Relaxed structures: amorphous Hf94Si6 oxynitride with 14% N

A learned potential made each cell by melting and quenching, and DFT then relaxed it at 0 K.

A cell of the glass, with its volume free (Hf34N10O57Si2), relaxed in r2SCAN+rVV10:
103
Lattice="10.8694 0 0 0 10.8694 0 0 0 10.8694" pbc="T T T"
N 8.411 4.031 0.004
O 8.377 0.885 0.237
Hf 3.26 7.79 0.337
N 10.724 2.874 0.415
Si 10.047 4.414 0.463
N 4.993 3.393 0.605
N 3.32 5.744 0.597
O 1.227 7.181 0.76
O 10.018 8.712 1.038
O 0.431 0.282 1.058
O 5.104 0.399 1.102
O 7.594 9.456 1.14
O 7.997 6.439 1.163
O 2.468 9.512 1.266
O 2.726 1.458 1.376
Hf 6.862 4.292 1.471
Hf 7.012 0.449 1.663
O 10.323 5.217 1.839
Hf 3.85 4.323 2.037
Hf 0.716 2.138 2.108
O 1.882 3.881 2.29
Hf 1.295 5.879 2.278
Hf 8.476 7.937 2.323
Hf 3.603 10.812 2.441
O 6.852 2.34 2.464
O 5.502 5.546 2.45
Hf 0.398 9.747 2.509
O 4.509 9.053 3.088
O 1.189 7.799 3.269
O 10.489 0.615 3.354
O 10.222 3.114 3.433
O 7.62 4.675 3.453
O 3.089 5.995 3.508
O 7.002 0.117 3.717
O 4.73 3.466 3.737
O 9.398 6.744 3.726
O 7.214 8.53 3.759
O 9.827 9.082 3.754
O 2.052 10.117 3.771
O 4.273 0.708 4.207
Hf 3.058 8.055 4.216
Hf 5.938 1.883 4.337
Hf 9.471 4.788 4.288
O 0.649 5.372 4.26
O 1.578 1.867 4.431
Hf 5.823 5.188 4.394
Hf 5.613 9.391 4.907
Hf 10.474 1.881 5.026
Hf 8.467 9.785 5.031
O 5 7.337 5.094
Hf 10.808 7.459 5.062
Hf 2.368 5.185 5.381
O 6.507 3.333 5.534
Hf 2.512 0.434 5.619
O 3.677 9.459 5.655
N 2.037 7.129 5.844
O 9.22 0.53 5.922
O 9.304 3.465 5.909
O 4.307 5.044 5.867
O 6.224 0.372 6.096
O 7.031 5.914 6.099
N 9.857 6.08 6.224
O 7.154 8.739 6.239
N 9.77 8.785 6.424
O 0.697 1.242 6.763
O 3.277 1.79 6.797
O 1.489 4.262 6.956
O 1.582 9.821 7.018
Hf 7.428 4.017 7.145
Hf 5.191 6.439 7.099
Hf 8.406 7.332 7.164
Hf 10.503 10.432 7.455
Hf 2.575 8.141 7.675
O 4.692 8.507 7.822
Hf 10.693 5.095 7.884
Hf 6.799 0.647 8.041
Hf 1.921 2.51 8.029
O 5.777 4.694 8.115
O 8.602 5.321 8.237
O 0.826 6.839 8.267
O 7.643 2.527 8.423
O 3.635 6.278 8.406
O 8.956 0.459 8.639
O 10.707 3.094 8.583
O 6.645 7.159 8.566
Si 5.805 8.556 9.065
N 6.955 9.759 9.092
O 5.297 1.185 9.158
O 2.329 1.016 9.422
O 3.23 3.352 9.358
O 8.991 7.765 9.351
N 10.733 9.765 9.454
N 2.231 8.579 9.659
Hf 9.245 2.283 9.84
Hf 4.392 4.94 9.844
Hf 0.207 7.661 10.006
O 10.38 5.558 10.117
Hf 7.914 6.031 10.067
Hf 8.709 9.819 10.234
Hf 1.531 10.428 10.409
O 5.044 8.244 10.451
Hf 4.088 1.82 10.557
O 6.145 5.49 10.665

A cell of the glass, with its volume free (Hf32N8O56Si2), relaxed in r2SCAN+rVV10:
98
Lattice="10.8255 0 0 0 10.8255 0 0 0 10.8255" pbc="T T T"
Hf 6.399 7.045 0.113
O 3.333 3.287 0.446
O 10.722 5.435 0.371
Hf 7.558 10.054 0.602
O 3.413 0.106 0.832
O 9.205 3.205 1.034
N 7.974 6.005 1.036
O 9.327 9.279 1.1
Hf 1.357 4.087 1.189
Hf 4.673 4.575 1.252
O 7.199 0.939 1.423
Hf 9.708 7.251 1.415
O 6.443 8.693 1.619
O 2.85 5.236 1.923
O 6.409 3.819 1.973
O 5.431 6.362 1.981
O 0.6 7.42 2.236
O 1.511 2.36 2.299
Hf 7.941 2.456 2.419
Hf 3.058 0.923 2.542
O 3.226 7.927 2.548
O 0.515 4.685 2.984
Hf 7.213 5.658 2.95
O 8.735 7.127 3.183
Hf 4.965 8.324 3.182
Hf 1.984 6.579 3.275
O 4.548 10.356 3.344
O 4.297 2.188 3.543
O 9.636 1.724 3.579
O 1.763 10.821 3.691
Hf 0.349 2.964 3.905
O 8.215 4.192 3.923
O 6.477 7.147 4.211
N 7.149 1.69 4.263
O 7.176 10.042 4.526
O 5.604 4.717 4.692
O 2.885 5.188 4.733
Hf 8.171 8.278 4.732
Hf 5.528 0.596 4.757
Hf 3.943 3.492 5.032
O 2.014 2.653 5.056
O 1.329 7.16 5.088
O 9.746 9.509 5.055
Hf 8.768 0.579 5.183
N 4.217 7.875 5.245
Si 1.692 0.117 5.285
Hf 7.047 3.365 5.437
O 0.326 0.97 5.702
O 10.57 3.869 5.818
O 9.311 6.917 5.771
O 3.203 0.442 5.935
Hf 5.641 6.728 6.128
O 1.602 9.522 6.069
N 5.256 2.354 6.208
Hf 0.035 8.21 6.321
O 8.47 2.29 6.512
Hf 2.313 6.009 6.492
O 7.211 8.042 6.544
O 5.387 10.369 6.586
Hf 3.602 9.17 6.69
O 7.38 4.954 6.848
Hf 0.872 2.583 6.902
Hf 9.539 5.263 6.858
O 8.223 10.667 7.085
O 2.156 4.094 7.35
N 0.413 6.36 7.353
N 4.488 5.47 7.454
O 2.6 7.67 7.742
O 5.133 8.07 7.841
Hf 4.606 1.165 7.853
Hf 6.769 9.471 7.933
O 10.415 9.068 8.051
Hf 8.407 1.461 8.433
N 10.486 1.793 8.405
O 2.332 1.817 8.465
Hf 6.164 4.516 8.575
O 3.591 10.278 8.597
O 6.327 0.597 8.729
O 9.861 4.93 8.82
O 4.805 2.899 8.894
Hf 3.933 6.796 9.047
O 7.66 3.219 9.279
Hf 3.029 3.72 9.282
O 7.324 5.932 9.39
Hf 0.446 6.504 9.397
Si 0.937 1.588 9.463
O 2.288 5.605 9.681
O 8.783 0.002 9.855
O 6.986 8.77 9.852
Hf 10.36 9.502 9.935
O 9.717 7.558 10.142
O 1.052 0.147 10.201
N 5.013 5.364 10.236
O 1.35 8.346 10.178
O 1.127 3.008 10.251
Hf 2.932 9.598 10.338
Hf 8.779 4.608 10.514
O 4.318 8.139 10.498

A cell of the glass, with its volume free (Hf34N10O57Si2), relaxed in r2SCAN+rVV10:
103
Lattice="10.6986 0 0 0 10.6986 0 0 0 10.6986" pbc="T T T"
Hf 9.348 3.916 0.14
Hf 4.061 4.075 0.34
N 0.245 2.023 0.648
Hf 5.048 0.84 0.667
O 5.054 5.972 0.829
N 8.076 5.531 0.942
Hf 9.176 0.721 1.025
O 0.466 4.662 0.967
O 3.167 2.017 1.129
Hf 8.715 7.735 1.087
N 3.631 9.944 1.071
Hf 4.528 7.983 1.172
Hf 1.291 8.954 1.256
O 0.27 7.107 1.422
O 7.164 0.675 1.485
O 6.64 8.174 1.485
O 8.686 3.15 1.915
N 10.058 9.629 1.861
Hf 1.529 2.823 2.012
O 2.922 4.45 2.121
O 5.457 3.757 2.235
O 2.727 7.436 2.18
Hf 7.239 4.653 2.61
Hf 1.465 5.825 2.654
O 5.088 0.894 2.772
O 8.444 7.334 3.037
O 4.766 8.696 3.046
Hf 3.206 0.412 3.205
O 9.163 1.021 3.158
O 1.735 9.505 3.253
O 1.173 1.274 3.391
Hf 6.959 0.868 3.526
O 0.699 3.924 3.511
Hf 6.497 7.81 3.65
Hf 9.597 3.027 3.816
Hf 4.272 4.403 3.81
N 6.024 5.758 3.936
Hf 10.487 10.273 3.871
O 3.236 2.513 3.985
O 8.89 4.881 3.953
O 7.489 2.805 4.214
Hf 3.292 7.98 4.237
O 7.144 9.7 4.234
O 0.607 6.53 4.306
N 3.026 5.96 4.363
Hf 9.395 6.671 4.742
O 9.781 8.712 4.957
N 3.526 10.368 5.106
O 5.051 7.84 5.332
O 5.956 1.206 5.367
Hf 1.821 2.386 5.479
O 9.011 0.317 5.569
O 10.421 2.541 5.59
O 7.58 7.378 5.578
O 5.052 4.1 5.833
O 1.966 8.281 5.849
O 1.001 0.197 5.923
Hf 8.072 9.349 6.035
Hf 6.799 2.996 6.126
Hf 1.684 6.053 6.231
Hf 5.743 6.149 6.156
Si 2.259 9.856 6.155
N 2.072 4.105 6.435
O 7.558 4.84 6.559
O 10.109 6.15 6.615
Hf 4.736 0.457 6.739
O 3.243 1.829 6.818
O 3.812 6.088 7.04
Hf 9.95 1.29 7.144
O 6.393 9.822 7.242
O 8.111 2.103 7.449
O 3.063 9.871 7.586
O 5.533 2.318 7.681
Hf 3.746 3.706 7.653
Hf 8.59 6.002 7.908
O 8.648 8.365 7.892
O 6.566 6.739 8.003
O 0.68 2.065 8.237
O 10.216 10.28 8.164
O 1.648 6.5 8.266
Hf 3.603 6.575 9.015
Hf 6.695 8.981 9.089
Si 9.599 9.129 9.056
Hf 6.934 2.203 9.228
N 4.822 4.894 9.15
O 7.633 4.268 9.281
O 9.953 5.278 9.297
O 2.85 3.253 9.45
O 3.724 0.843 9.557
Hf 3.183 9.66 9.648
O 6.251 0.235 9.707
N 4.858 8.237 9.672
Hf 1.686 1.642 9.852
O 7.777 7.38 9.943
O 10.373 8.024 9.925
O 8.68 2.007 10.142
Hf 6.522 5.795 10.097
Hf 0.819 6.248 10.161
O 8.566 9.77 10.188
O 1.352 10.318 10.305
O 2.309 7.909 10.356
O 2.645 5.525 10.513
O 5.584 2.68 10.618

A cell of the glass, with its volume free (Hf31N8O54Si2), relaxed in r2SCAN+rVV10:
95
Lattice="10.5939 0 0 0 10.5939 0 0 0 10.5939" pbc="T T T"
O 4.351 6.199 0.035
Hf 5.979 7.443 0.043
O 8.275 1.214 0.085
N 6.891 4.891 0.117
O 0.081 3.764 0.284
O 2.141 7.929 0.31
Hf 3.904 4.289 0.426
O 7.576 7.176 1.232
O 5.179 2.602 1.266
O 1.963 10.378 1.363
O 0.065 1.73 1.468
Hf 8.433 5.339 1.547
O 9.926 9.848 1.469
Hf 3.209 1.515 1.74
Si 0.688 3.296 1.699
O 7.782 3.15 1.797
N 2.352 3.479 1.869
Hf 3.163 8.694 1.947
O 5.063 7.878 1.967
O 7.321 10.232 2.046
O 4.327 10.423 2.093
Hf 8.437 1.26 2.178
Hf 8.49 8.568 2.349
O 4.607 4.962 2.408
O 9.719 6.783 2.366
O 10.374 3.901 2.906
Hf 6.037 3.568 2.972
O 1.534 8.604 3.084
Hf 0.53 10.377 3.068
N 7.198 5.428 3.343
O 1.782 5.916 3.403
Hf 5.787 10.079 3.391
O 1.835 1.317 3.608
O 6.743 1.458 3.569
O 9.675 1.199 3.746
Hf 2.994 4.46 3.724
O 4.237 2.574 3.772
Hf 5.622 6.774 3.787
Hf 0.317 7.176 3.903
N 6.96 8.49 3.952
N 9.713 9.066 3.986
O 3.858 8.425 4.058
Hf 0.171 2.701 4.593
O 4.331 5.44 4.925
O 6.472 3.703 5.004
O 4.817 0.307 5.061
O 2.017 3.348 5.161
Hf 7.987 5.338 5.319
Hf 3.068 1.488 5.433
Si 2.887 8.693 5.406
O 9.391 3.781 5.548
N 9.483 6.817 5.461
Hf 8.412 8.586 5.539
O 2.075 10.134 5.456
Hf 6.096 1.821 5.56
O 1.631 7.619 5.612
N 6.441 6.632 5.862
O 0.11 1.56 6.23
O 7.689 1.396 6.524
Hf 5.242 4.734 6.621
O 3.919 8.58 6.618
N 4.562 2.687 6.677
O 9.985 9.248 6.762
Hf 0.247 7.398 7.139
Hf 9.021 2.653 7.228
O 7.321 4.436 7.216
O 7.151 9.248 7.237
O 2.642 1.031 7.445
Hf 5.596 7.875 7.413
Hf 0.726 0.072 7.506
O 4.408 6.065 7.805
O 9.697 5.844 7.889
O 1.596 6.196 8.013
O 9.425 0.898 8.31
O 0.21 3.157 8.395
O 1.322 8.763 8.439
Hf 4.21 1.821 8.616
O 6.88 7.002 8.804
Hf 7.969 5.394 9.007
Hf 7.793 10.171 9.024
O 6.063 1.181 9.057
O 8.402 3.225 9.153
Hf 0.46 4.955 9.219
Hf 3.071 6.939 9.226
O 4.566 8.303 9.205
O 4.973 3.573 9.346
O 0.899 0.509 9.566
O 9.432 9.099 9.569
Hf 10.108 1.944 9.979
O 2.325 5.003 10.009
O 9.485 5.787 10.347
O 6.703 9.281 10.301
O 3.181 1.952 10.377
Hf 6.716 2.812 10.37
Hf 0.633 9.316 10.401

A cell of the glass, with its volume free (Hf34N10O57Si2), relaxed in r2SCAN+rVV10:
103
Lattice="10.8033 0 0 0 10.8033 0 0 0 10.8033" pbc="T T T"
O 2.687 3.179 0.031
O 7.535 1.102 0.162
O 6.436 6.89 0.307
Hf 2.384 10.032 0.329
Hf 0.783 2.225 0.575
O 7.975 4.059 0.644
O 10.552 4.165 0.601
O 10.372 9.526 0.641
O 1.518 7.237 0.762
O 9.084 6.943 0.893
Hf 4.445 7.209 1.045
Hf 6.041 0.026 1.141
O 9.878 1.195 1.245
O 5.16 4.118 1.312
O 8.013 9.716 1.686
Hf 8.187 2.263 1.797
Hf 3.262 3.849 1.801
O 5.541 8.894 1.751
O 1.638 0.364 1.863
Hf 9.412 5.135 1.945
O 6.297 1.904 2.092
Hf 7.328 7.774 2.138
O 3.315 5.881 2.318
O 3.182 8.633 2.262
O 1.402 3.063 2.424
O 5.69 6.563 2.631
Hf 9.961 10.191 2.594
O 3.734 2.083 2.659
O 0.319 5.725 2.73
Hf 1.779 7.257 2.775
O 0.245 8.515 2.989
O 5.656 0.036 3.343
N 9.156 3.542 3.323
O 8.409 6.407 3.342
O 8.38 0.9 3.491
Hf 2.027 1.311 3.688
Hf 4.557 9.11 3.804
Hf 5.325 2.113 3.925
O 6.147 3.939 3.89
O 0.136 0.425 4.036
Hf 4.86 5.571 4.127
O 6.617 8.46 4.057
O 8.951 9.136 4.114
O 3.125 4.435 4.398
Hf 0.809 4.61 4.415
Hf 10.039 7.411 4.471
O 3.065 10.366 4.522
O 1.274 6.777 4.7
Hf 7.228 10.323 4.725
Hf 9.683 1.824 4.844
O 0.843 2.624 4.847
Hf 7.994 4.702 4.772
O 4.259 7.345 4.91
O 3.533 1.917 5.147
N 9.877 5.472 5.35
O 6.484 5.954 5.431
O 6.084 1.254 5.637
N 5.424 9.663 5.819
N 8.057 3.04 5.987
O 8.684 0.116 6.052
Hf 5.968 7.756 6.246
Hf 3.994 0.217 6.338
O 1.39 4.71 6.417
O 10.242 7.897 6.436
Hf 3.109 3.611 6.476
O 5.144 3.601 6.454
O 10.274 2.044 6.876
Hf 0.163 6.067 7.146
O 7.712 8.322 7.134
Si 9.087 3.065 7.294
Hf 9.391 9.54 7.333
O 0.67 10.064 7.294
Hf 6.328 2.441 7.394
N 2.619 1.998 7.72
O 9.781 4.458 7.706
O 3.557 5.142 7.725
O 1.789 7.414 7.703
N 3.276 9.701 7.8
Si 1.765 9.052 8.007
O 5.181 0.815 8.122
N 5.412 7.613 8.248
Hf 0.741 1.222 8.323
O 8.105 2.842 8.586
Hf 3.609 6.766 8.69
O 9.597 0.207 8.769
Hf 4.969 9.723 9.107
Hf 7.293 7.591 9.235
O 9.201 8.496 9.233
O 5.37 3.182 9.286
O 7.644 5.532 9.284
O 10.584 6.085 9.26
Hf 3.652 1.878 9.532
O 10.688 2.663 9.506
O 1.268 8.986 9.584
Hf 9.403 4.377 9.716
N 6.822 9.51 10.021
N 1.738 0.84 10.07
O 4.242 5.799 10.332
O 3.759 8.43 10.305
Hf 8.736 10.359 10.439
Hf 6.053 4.674 10.477
Hf 10.69 7.675 10.576
N 4.306 0.188 10.748

A cell of the glass, with its volume free (Hf31N8O54Si2), relaxed in r2SCAN+rVV10:
95
Lattice="10.4855 0 0 0 10.4855 0 0 0 10.4855" pbc="T T T"
N 9.678 9.419 0.026
N 4.512 0.857 0.141
O 7.425 2.059 0.316
Hf 1.647 5.45 0.351
Hf 6.745 3.973 0.615
Hf 1.081 8.595 0.579
Hf 8.805 0.646 0.792
O 6.767 5.988 0.835
Hf 5.077 9.501 0.978
Hf 3.602 2.73 1.104
O 3.072 9.263 1.103
Hf 4.702 6.198 1.219
O 7.929 8.254 1.609
Hf 8.675 6.293 1.713
O 0.296 6.53 1.701
O 2.76 6.695 1.682
O 1.828 4.05 1.87
O 8.328 4.236 2.038
N 4.858 4.284 1.979
O 9.904 1.875 2.078
N 2.436 1.527 2.326
O 5.314 7.786 2.389
O 7.53 0.489 2.609
O 1.073 8.858 2.592
O 4.714 10.23 2.893
Hf 2.646 10.077 2.993
Hf 1.061 2.704 3.072
Hf 8.32 2.485 3.243
O 6.365 2.805 3.379
Hf 1.715 6.9 3.423
Hf 8.205 9.044 3.513
O 8.631 6.933 3.658
O 9.684 10.283 3.868
Hf 5.853 0.877 4.103
O 3.133 8.297 4.085
Hf 4.969 4.147 4.329
O 3.196 5.487 4.276
Hf 5.071 8.055 4.346
O 4.291 2.147 4.468
O 0.559 5.481 4.555
O 9.332 3.202 4.705
O 5.766 6.197 4.739
N 6.605 9.432 4.766
O 1.903 0.333 4.857
O 1.673 2.99 5.022
O 0.702 7.876 4.968
O 7.508 1.43 5.231
Hf 9.588 6.673 5.417
Hf 0.284 9.794 5.446
O 8.856 8.597 5.699
O 4.342 10.439 5.816
O 6.34 4.028 5.948
Hf 2.052 4.86 5.854
Hf 3.03 1.716 6.016
O 3.784 3.793 6.226
Hf 8.132 3.113 6.393
O 8.317 5.399 6.453
O 5.076 7.931 6.644
Hf 7.752 10.262 6.559
O 9.684 0.517 6.683
Hf 6.364 6.063 6.713
O 2.487 6.767 7.035
Si 4.745 9.49 7.087
O 10.424 6.494 7.376
O 0.832 8.945 7.397
O 9.672 3.634 7.587
O 1.56 1.299 7.689
O 7.453 1.72 7.747
O 1.913 4.195 7.772
Si 1.201 7.413 7.841
O 6.054 10.111 7.806
O 4.223 1.779 7.853
O 4.87 5.559 7.871
O 7.418 6.977 8.242
O 3.602 9.35 8.235
O 8.502 9.424 8.28
Hf 3.855 3.843 8.473
Hf 8.989 5.429 8.618
Hf 10.31 10.328 8.616
Hf 0.637 2.935 8.809
Hf 3.806 7.092 8.764
Hf 3 0.729 9.237
Hf 6.181 1.334 9.294
O 7.535 4.347 9.281
N 1.668 7.282 9.48
O 9.864 1.534 9.671
O 5.275 3.182 9.844
Hf 7.852 8.299 9.838
O 1.469 10.153 9.845
N 2.479 2.738 9.882
O 0.075 4.601 9.858
N 3.587 5.424 10.019
O 9.092 6.723 10.209
O 5.117 7.87 10.155
O 6.905 10.108 10.423
